Relaxed point defects in AgI2K2HF2 (C2221)

Each is one defect in a periodic cell, named by the atoms that it adds and removes. Nearby atoms may have rearranged, and its site needn't be the most stable one. Unless it was free, the lattice is the bulk crystal's, which may come from another functional.

O in place of one F atom (Ag8F15H8I16K16O, charge -1), relaxed in r2SCAN+rVV10:
64
Lattice="11.8397 0 0 2.9599 -10.9259 5.9197 -2.9599 -10.9259 -5.9197" pbc="T T T"
Ag 4.405 -10.936 -5.909
I 5.898 -12.847 -4.468
I 0.031 -12.846 -4.406
I 8.868 -9.144 -4.44
I 2.956 -9.017 -4.447
Ag 7.319 -10.958 -2.966
Ag 1.524 -10.93 -2.978
F 3.808 -16.394 -2.359
F 9.596 -16.401 -2.393
F 6.649 -5.468 -2.274
F 0.925 -5.469 -2.195
H 8.803 -16.4 -1.558
K 8.927 -3.849 -1.55
K 5.893 -18.023 -1.494
H 2.96 -16.395 -1.527
K 5.894 -14.75 -1.491
I 2.957 -12.814 -1.461
I 8.849 -12.808 -1.497
I 0.043 -9.064 -1.477
I 5.916 -9.031 -1.484
K 2.982 -7.102 -1.475
K 8.935 -7.074 -1.549
H 5.877 -5.466 -1.48
K 2.987 -3.825 -1.477
K -0.052 -17.999 -1.4
K -0.037 -14.787 -1.401
H 0.071 -5.47 -1.421
F 7.961 -16.402 -0.773
F 2.177 -16.405 -0.742
F 5.058 -5.475 -0.616
F 11.13 -5.483 -0.576
Ag 4.445 -10.915 0.014
Ag 10.314 -10.901 -0.026
Ag 1.559 -0.025 0.011
F 10.731 -16.383 0.375
F 8.04 -5.454 0.642
F 5.114 -16.376 0.654
F 2.167 -5.46 0.69
K 8.948 -17.997 1.424
K 8.939 -14.783 1.423
K 2.905 -18.001 1.535
H 5.929 -16.375 1.463
K 2.911 -14.771 1.537
I 5.928 -12.813 1.482
I 11.834 -12.721 1.469
I 2.98 -9.018 1.508
I 8.841 -9.015 1.465
K 5.913 -7.091 1.477
K 11.835 -7.123 1.475
H 2.975 -5.453 1.504
H 8.853 -5.457 1.452
K 5.915 -3.83 1.473
K 11.838 -3.826 1.476
H 12.139 -16.368 1.776
F 6.744 -16.379 2.275
F 3.782 -5.454 2.325
F 9.669 -5.452 2.262
O 12.833 -16.379 2.463
Ag 7.386 -10.912 2.947
Ag 1.515 -10.924 2.983
I 8.871 -12.811 4.407
I 11.809 -9.062 4.424
I 5.931 -9.027 4.439
I 2.988 -12.801 4.457
